Relaxed surfaces of Pt6Tl4B (R-3m)

Miller indices refer to the conventional cell with roughly a = 5.7 Å, c = 22.5 Å. A slab's termination, or an adsorbate's site, needn't be the most stable one. Unless it was free, the lattice is the bulk crystal's, which may come from another functional.

A (0001) slab with C added as an adsorbate (1 B, 1 C, 6 Pt and 4 Tl atoms), relaxed in RPBE with the first 6 atoms held:
12
Lattice="5.7571 0 0 -2.8786 4.9858 0 0 0 22.1572" pbc="T T F"
Tl 0 0 5.977
Pt 1.447 0.835 8.413
Pt 4.31 0.835 8.413
Pt 2.879 3.315 8.413
Tl 0 3.324 8.463
B 0 0 9.829
Tl 2.879 1.662 10.879
Pt -0.002 1.579 11.613
Pt -1.51 4.198 11.613
Pt 1.512 4.195 11.613
C 0 3.324 12.491
Tl 0 0 14.265

A (0001) slab (1 B, 6 Pt and 4 Tl atoms), relaxed in RPBE with the first 6 atoms held:
11
Lattice="5.7571 0 0 -2.8786 4.9858 0 0 0 22.1572" pbc="T T F"
Tl 0 0 5.977
Pt 1.447 0.835 8.413
Pt 4.31 0.835 8.413
Pt 2.879 3.315 8.413
Tl 0 3.324 8.463
B 0 0 9.829
Pt 0 1.688 11.201
Pt -1.417 4.142 11.201
Pt 1.417 4.142 11.201
Tl 2.879 1.662 11.254
Tl 0 0 13.647

A (0001) slab with CH3 added as an adsorbate (1 B, 1 C, 3 H, 6 Pt and 4 Tl atoms), relaxed in RPBE with the first 6 atoms held:
15
Lattice="5.7571 0 0 -2.8786 4.9858 0 0 0 22.1572" pbc="T T F"
Tl 0 0 5.977
Pt 1.447 0.835 8.413
Pt 4.31 0.835 8.413
Pt 2.879 3.315 8.413
Tl 0 3.324 8.463
B 0 0 9.829
Pt -0.001 1.691 11.224
Tl 2.877 1.659 11.172
Pt -1.412 4.135 11.219
Pt 1.409 4.135 11.218
Tl 2.876 4.978 13.443
C 2.873 4.935 15.705
H 1.023 0.104 16.049
H 2.499 3.955 16.023
H 5.095 0.751 16.061

A (0001) slab with CH3 added as an adsorbate (1 B, 1 C, 3 H, 6 Pt and 4 Tl atoms), relaxed in RPBE with the first 6 atoms held:
15
Lattice="5.7571 0 0 -2.8786 4.9858 0 0 0 22.1572" pbc="T T F"
Tl 0 0 5.977
Pt 1.447 0.835 8.413
Pt 4.31 0.835 8.413
Pt 2.879 3.315 8.413
Tl 0 3.324 8.463
B 0 0 9.829
Tl 2.837 1.686 10.992
Pt -0.006 1.661 11.185
Pt 1.437 4.161 11.185
Pt -1.364 4.111 11.307
C -1.159 3.993 13.411
Tl 4.833 0.533 13.736
H -0.255 3.471 13.74
H 1.754 0.024 13.828
H 3.734 3.455 13.828
